Relaxed crystal structures

SF6 (Im-3m), relaxed in rev-vdW-DF2:
{"group": "Im-3m", "cell": {"a": 5.865}, "sites": [["S", "2a", 0, 0, 0], ["F", "12e", 0.2716, 0, 0]]}

SbS7F48 (Im-3m), relaxed in rev-vdW-DF2:
{"group": "Im-3m", "cell": {"a": 11.977}, "sites": [["Sb", "2a", 0, 0, 0], ["S", "6b", 0, 0.5, 0.5], ["S", "8c", 0.25, 0.25, 0.25], ["F", "12e", 0.1597, 0, 0], ["F", "12e", 0.3676, 0, 0], ["F", "24g", 0.1332, 0, 0.5], ["F", "48k", 0.25, 0.25, 0.1169]]}

(SF6)7(TeF6) (Im-3m), relaxed in rev-vdW-DF2:
{"group": "Im-3m", "cell": {"a": 11.909}, "sites": [["Te", "2a", 0, 0, 0], ["S", "6b", 0, 0.5, 0.5], ["S", "8c", 0.25, 0.25, 0.25], ["F", "12e", 0.1558, 0, 0], ["F", "12e", 0.3667, 0, 0], ["F", "24g", 0.1339, 0, 0.5], ["F", "48k", 0.25, 0.25, 0.1162]]}

(SF6)7(TeF6) (Im-3m), relaxed in r2SCAN+rVV10:
{"group": "Im-3m", "cell": {"a": 11.636}, "sites": [["Te", "2a", 0, 0, 0], ["S", "6b", 0, 0.5, 0.5], ["S", "8c", 0.25, 0.25, 0.25], ["F", "12e", 0.1569, 0, 0], ["F", "12e", 0.3653, 0, 0], ["F", "24g", 0.1354, 0, 0.5], ["F", "48k", 0.25, 0.25, 0.1147]]}

WS7F48 (Im-3m), relaxed in rev-vdW-DF2:
{"group": "Im-3m", "cell": {"a": 11.939}, "sites": [["W", "2a", 0, 0, 0], ["S", "6b", 0, 0.5, 0.5], ["S", "8c", 0.25, 0.25, 0.25], ["F", "12e", 0.1549, 0, 0], ["F", "12e", 0.3671, 0, 0], ["F", "24g", 0.1336, 0, 0.5], ["F", "48k", 0.25, 0.25, 0.1165]]}

WS7F48 (Im-3m), relaxed in r2SCAN+rVV10:
{"group": "Im-3m", "cell": {"a": 11.651}, "sites": [["W", "2a", 0, 0, 0], ["S", "6b", 0, 0.5, 0.5], ["S", "8c", 0.25, 0.25, 0.25], ["F", "12e", 0.1575, 0, 0], ["F", "12e", 0.3656, 0, 0], ["F", "24g", 0.1353, 0, 0.5], ["F", "48k", 0.25, 0.25, 0.1149]]}

MoS7F48 (Im-3m), relaxed in rev-vdW-DF2:
{"group": "Im-3m", "cell": {"a": 11.896}, "sites": [["Mo", "2a", 0, 0, 0], ["S", "6b", 0, 0.5, 0.5], ["S", "8c", 0.25, 0.25, 0.25], ["F", "12e", 0.1545, 0, 0], ["F", "12e", 0.3666, 0, 0], ["F", "24g", 0.1341, 0, 0.5], ["F", "48k", 0.25, 0.25, 0.116]]}

(SF6)7(AsF6) (Im-3m), relaxed in rev-vdW-DF2:
{"group": "Im-3m", "cell": {"a": 11.814}, "sites": [["As", "2a", 0, 0, 0], ["S", "6b", 0, 0.5, 0.5], ["S", "8c", 0.25, 0.25, 0.25], ["F", "12e", 0.1485, 0, 0], ["F", "12e", 0.3655, 0, 0], ["F", "24g", 0.1349, 0, 0.5], ["F", "48k", 0.25, 0.25, 0.1152]]}

(SF6)7(SeF6) (Im-3m), relaxed in rev-vdW-DF2:
{"group": "Im-3m", "cell": {"a": 11.765}, "sites": [["Se", "2a", 0, 0, 0], ["S", "6b", 0, 0.5, 0.5], ["S", "8c", 0.25, 0.25, 0.25], ["F", "12e", 0.1468, 0, 0], ["F", "12e", 0.3648, 0, 0], ["F", "24g", 0.1354, 0, 0.5], ["F", "48k", 0.25, 0.25, 0.1146]]}

(SF6)7(PF6) (Im-3m), relaxed in rev-vdW-DF2:
{"group": "Im-3m", "cell": {"a": 11.729}, "sites": [["P", "2a", 0, 0, 0], ["S", "6b", 0, 0.5, 0.5], ["S", "8c", 0.25, 0.25, 0.25], ["F", "12e", 0.1383, 0, 0], ["F", "12e", 0.3643, 0, 0], ["F", "24g", 0.1358, 0, 0.5], ["F", "48k", 0.25, 0.25, 0.1142]]}
